Relaxed structures from a DFT study of the gas-phase oxidative addition Ru(CO)4 + CH3CH2I → Ru(C2H5)I(CO)4

They can include metastable forms and fragments. Learned potentials proposed many of the starting structures.

A free molecule (4 C, 4 O and 1 Ru atoms, singlet), relaxed in ωB97X-D3(BJ):
9
pbc="F F F"
Ru 0.004 0.296 -0.209
C 0.913 0.583 1.45
O 1.406 0.559 2.483
C 1.673 -0.192 -1.095
O 2.641 -0.426 -1.644
C -0.921 -1.152 -1.049
O -1.429 -2.124 -1.379
C -1.662 1 0.526
O -2.627 1.457 0.917

A free molecule (6 C, 5 H, 1 I, 4 O and 1 Ru atoms, singlet), relaxed in ωB97X-D3(BJ):
17
pbc="F F F"
Ru 0.979 -0.051 0.094
C -1.039 -0.654 -0.48
H -1.027 -0.828 -1.566
H -1.213 -1.648 -0.042
C -2.186 0.287 -0.114
H -3.155 -0.122 -0.45
H -2.264 0.445 0.975
H -2.076 1.279 -0.582
C 0.608 -1.118 1.692
O 0.343 -1.768 2.58
C 1.045 0.675 -1.722
O 1.031 1.053 -2.79
C 0.325 1.563 0.858
O -0.058 2.532 1.317
C 2.897 0.278 0.512
O 3.995 0.441 0.738
I 1.794 -2.364 -1.021

The reactants' complex (6 C, 5 H, 1 I, 4 O and 1 Ru atoms, singlet), relaxed in ωB97X-D3(BJ):
17
pbc="F F F"
Ru 1.491 0.309 0.22
C 3.345 0.027 0.612
O 4.454 -0.04 0.893
C 1.943 1.031 -1.527
O 2.19 1.435 -2.564
C 0.609 1.938 0.686
O 0.173 2.95 1.007
C 0.98 -0.479 1.92
O 0.659 -0.961 2.901
C -2.406 -0.548 0.153
H -2.488 -1.432 0.805
H -3.413 -0.122 0.019
H -1.782 0.203 0.661
C -1.82 -0.906 -1.196
H -1.728 -0.038 -1.861
H -2.377 -1.7 -1.711
I 0.17 -1.667 -1.018
